Relaxed crystal structures

LaC (P-1), relaxed in r2SCAN:
{"group": "P-1", "cell": {"a": 3.803, "b": 4.358, "c": 6.795, "alpha": 85.52, "beta": 88.86, "gamma": 64.21}, "sites": [["La", "2i", 0.1384, 0.2379, 0.2861], ["C", "2i", 0.4222, 0.6584, 0.4539]]}

Zr5C4 (P-1), relaxed in r2SCAN:
{"group": "P-1", "cell": {"a": 5.784, "b": 5.78, "c": 8.825, "alpha": 102.5, "beta": 108.97, "gamma": 99.78}, "sites": [["Zr", "2i", 0.2147, 0.8404, 0.9442], ["Zr", "2i", 0.3804, 0.9525, 0.6407], ["Zr", "2i", 0.0053, 0.2634, 0.7518], ["Zr", "2i", 0.2075, 0.3633, 0.4615], ["Zr", "2i", 0.3978, 0.4635, 0.1471], ["C", "1b", 0, 0, 0.5], ["C", "1c", 0, 0.5, 0], ["C", "2i", 0.4044, 0.1987, 0.9021], ["C", "2i", 0.5993, 0.2998, 0.5996], ["C", "2i", 0.7999, 0.4002, 0.299]]}
